Relaxed structures: Rh(001) on Sc2Si2O7(110) (thortveitite structure)

The metal film is strained to fit the substrate, and the learned potential PET-MAD placed it. DFT then relaxed the substrate's upper half and the film's two nearest planes, with the rest of the film rigid.

The substrate's slab alone (42 O, 12 Sc and 12 Si atoms), relaxed in r2SCAN+rVV10:
66
Lattice="-0.7182 5.2934 0 -14.0299 0 0 0 0 27.8147" pbc="T T F"
O -13.941 0.569 5.5
O -9.265 0.569 5.5
O -4.588 0.569 5.5
O -12.248 2.841 5.71
O -7.572 2.841 5.71
O -2.895 2.841 5.71
Sc -11.395 4.608 6.15
Sc -6.718 4.608 6.15
Sc -2.041 4.608 6.15
Si -13.024 1.584 6.372
Si -8.347 1.584 6.372
Si -3.671 1.584 6.372
O -11.938 0.571 7.137
O -7.261 0.571 7.137
O -2.584 0.571 7.137
O -13.957 2.179 7.575
O -9.28 2.179 7.575
O -4.604 2.179 7.575
O -10.79 4.307 8.031
O -6.113 4.307 8.031
O -1.436 4.307 8.031
Si -9.898 3.122 8.72
Si -5.221 3.122 8.72
Si -0.545 3.122 8.72
Sc -11.504 0.227 9.165
Sc -6.827 0.227 9.165
Sc -2.15 0.227 9.165
O -10.847 2.132 9.595
O -6.17 2.132 9.595
O -1.494 2.132 9.595
O -13.377 3.803 9.593
O -8.7 3.803 9.593
O -4.024 3.803 9.593
O -12.906 0.99 10.573
O -8.229 0.99 10.573
O -3.552 0.99 10.573
O -11.132 4.669 10.755
O -6.455 4.669 10.755
O -1.778 4.669 10.755
Sc -12.236 2.896 11.09
Sc -7.559 2.896 11.09
Sc -2.883 2.896 11.09
Si -13.825 0.041 11.531
Si -9.148 0.041 11.531
Si -4.472 0.041 11.531
O -13.651 4.152 12.224
O -8.974 4.152 12.224
O -4.297 4.152 12.224
O -9.685 1.048 12.667
O -5.009 1.048 12.667
O -0.332 1.048 12.667
O -11.766 2.578 13.106
O -7.09 2.578 13.106
O -2.413 2.578 13.106
Si -10.653 1.593 13.869
Si -5.976 1.593 13.869
Si -1.3 1.593 13.869
Sc -13.013 3.853 14.092
Sc -8.336 3.853 14.092
Sc -3.66 3.853 14.092
O -11.405 0.313 14.514
O -6.729 0.313 14.514
O -2.052 0.313 14.514
O -9.761 2.618 14.755
O -5.085 2.618 14.755
O -0.408 2.618 14.755

The strained film alone (40 Rh atoms), relaxed in r2SCAN+rVV10:
40
Lattice="-0.7182 5.2934 0 -14.0299 0 0 0 0 27.8147" pbc="T T F"
Rh -9.039 0.336 17.115
Rh -6.305 0.865 17.115
Rh -3.57 1.394 17.115
Rh -0.836 1.924 17.115
Rh -12.132 2.453 17.115
Rh -9.398 2.982 17.115
Rh -6.664 3.512 17.115
Rh -3.93 4.041 17.115
Rh -1.195 4.57 17.115
Rh -12.491 5.1 17.115
Rh -2.029 0.335 18.905
Rh -13.325 0.864 18.905
Rh -10.591 1.394 18.905
Rh -7.857 1.923 18.905
Rh -5.123 2.452 18.905
Rh -2.388 2.982 18.905
Rh -13.684 3.511 18.905
Rh -10.95 4.041 18.905
Rh -8.216 4.57 18.905
Rh -5.482 5.099 18.905
Rh -9.045 0.334 20.771
Rh -6.311 0.864 20.771
Rh -3.577 1.393 20.771
Rh -0.842 1.922 20.771
Rh -12.138 2.452 20.771
Rh -9.404 2.981 20.771
Rh -6.67 3.51 20.771
Rh -3.936 4.04 20.771
Rh -1.202 4.569 20.771
Rh -12.497 5.098 20.771
Rh -2.03 0.334 22.665
Rh -13.326 0.864 22.665
Rh -10.592 1.393 22.665
Rh -7.857 1.922 22.665
Rh -5.123 2.452 22.665
Rh -2.389 2.981 22.665
Rh -13.685 3.51 22.665
Rh -10.951 4.04 22.665
Rh -8.216 4.569 22.665
Rh -5.482 5.098 22.665
